Relaxed structures from a DFT study of an adatom of In on free-standing monolayer h-BN

They can include metastable forms and reference structures, such as a clean host or a free molecule. Learned potentials proposed many of the starting structures, and made any amorphous part.

A slab (B81InN81, charge -1, net moment 2 μB), relaxed in rev-vdW-DF2:
163
Lattice="22.5838 0 0 -11.2919 19.5581 0 0 0 16" pbc="T T F"
B 2.506 -0.002 6.437
B 17.568 -0.002 6.436
N 2.509 1.449 6.446
N 17.565 1.448 6.445
N 0 1.451 6.421
N 20.074 1.451 6.421
B -1.255 2.171 6.431
B 1.252 2.171 6.438
B 18.823 2.171 6.437
N -1.255 3.623 6.44
N 1.255 3.623 6.45
N 18.82 3.623 6.449
N 7.527 14.487 6.448
N 10.037 14.488 6.445
N 12.547 14.487 6.448
B 8.783 15.215 6.436
B 11.292 15.215 6.437
N -8.782 16.66 6.439
N 6.272 16.66 6.438
N 8.781 16.659 6.42
N 11.294 16.659 6.421
B -10.038 17.386 6.43
B 7.529 17.386 6.43
N -10.035 18.833 6.42
N -7.527 18.833 6.449
N 5.018 18.833 6.448
N 7.526 18.833 6.42
B 0.002 0.001 6.465
B 5.016 -0.001 6.467
B 7.527 -0.001 6.485
B 10.037 -0.001 6.491
B 12.548 -0.001 6.485
B 15.059 -0.001 6.467
B 20.072 0.001 6.465
N 5.018 1.448 6.47
N 7.528 1.448 6.486
N 10.037 1.448 6.491
N 12.547 1.448 6.485
N 15.056 1.448 6.469
B 3.76 2.171 6.466
B 6.271 2.172 6.481
B 8.782 2.172 6.491
B 11.293 2.172 6.491
B 13.804 2.172 6.48
B 16.314 2.171 6.465
N 3.764 3.622 6.47
N 6.273 3.622 6.485
N 8.782 3.622 6.492
N 11.292 3.622 6.492
N 13.802 3.622 6.484
N 16.311 3.622 6.469
B -2.508 4.344 6.456
B -0.001 4.344 6.457
B 2.507 4.344 6.468
B 5.016 4.345 6.481
B 7.527 4.345 6.491
B 10.037 4.346 6.494
B 12.548 4.345 6.49
B 15.058 4.345 6.48
B 17.568 4.344 6.467
N -2.509 5.796 6.47
N 0 5.796 6.471
N 2.509 5.795 6.478
N 5.018 5.795 6.486
N 7.528 5.795 6.493
N 10.037 5.795 6.494
N 12.547 5.795 6.492
N 15.056 5.795 6.485
N 17.565 5.795 6.477
B -3.763 6.518 6.479
B -1.255 6.518 6.477
B 1.254 6.518 6.48
B 3.762 6.518 6.486
B 6.272 6.519 6.491
B 8.782 6.519 6.494
B 11.292 6.519 6.493
B 13.802 6.519 6.49
B 16.312 6.518 6.485
N -3.764 7.969 6.488
N -1.255 7.969 6.487
N 1.254 7.969 6.488
N 3.764 7.968 6.491
N 6.273 7.968 6.492
N 8.782 7.968 6.492
N 11.292 7.968 6.492
N 13.802 7.968 6.491
N 16.311 7.968 6.489
B -5.018 8.692 6.491
B -2.509 8.692 6.491
B 0 8.692 6.492
B 2.509 8.692 6.492
B 5.018 8.693 6.492
B 7.528 8.693 6.491
B 10.037 8.694 6.49
B 12.547 8.693 6.49
B 15.057 8.693 6.491
N -5.018 10.141 6.494
N -2.509 10.141 6.496
N 0 10.141 6.496
N 2.509 10.141 6.494
N 5.018 10.141 6.49
N 7.528 10.141 6.485
N 10.037 10.142 6.484
N 12.547 10.141 6.485
N 15.056 10.141 6.489
B -6.273 10.866 6.491
B -3.764 10.866 6.496
B -1.255 10.865 6.498
B 1.254 10.866 6.496
B 3.764 10.866 6.491
B 6.273 10.867 6.485
B 8.783 10.868 6.48
B 11.292 10.868 6.48
B 13.801 10.867 6.484
N -6.273 12.314 6.487
N -3.764 12.314 6.496
N -1.255 12.314 6.499
N 1.254 12.314 6.496
N 3.763 12.314 6.487
N 6.273 12.314 6.476
N 8.782 12.315 6.468
N 11.292 12.315 6.468
N 13.802 12.314 6.476
B -7.528 13.04 6.478
B -5.019 13.039 6.491
B -2.509 13.039 6.498
B 0 13.039 6.498
B 2.51 13.039 6.491
B 5.019 13.04 6.478
B 7.528 13.042 6.466
B 10.037 13.043 6.464
B 12.546 13.042 6.466
N -7.527 14.487 6.469
N -5.018 14.487 6.486
N -2.509 14.487 6.496
N 0 14.487 6.496
N 2.509 14.487 6.486
N 5.018 14.487 6.469
B -8.784 15.214 6.455
B -6.274 15.213 6.476
B -3.765 15.212 6.491
B -1.255 15.212 6.496
B 1.255 15.212 6.491
B 3.765 15.212 6.475
B 6.275 15.214 6.455
N -6.273 16.66 6.47
N -3.764 16.66 6.487
N -1.255 16.66 6.494
N 1.254 16.66 6.487
N 3.763 16.66 6.469
B -7.53 17.385 6.456
B -5.02 17.385 6.479
B -2.51 17.384 6.491
B 0 17.384 6.491
B 2.511 17.385 6.478
B 5.021 17.385 6.455
B 10.037 17.382 6.465
N -5.018 18.833 6.477
N -2.509 18.833 6.49
N 0 18.833 6.489
N 2.509 18.833 6.476
N 10.037 18.834 6.476
In 10.032 18.836 9.58
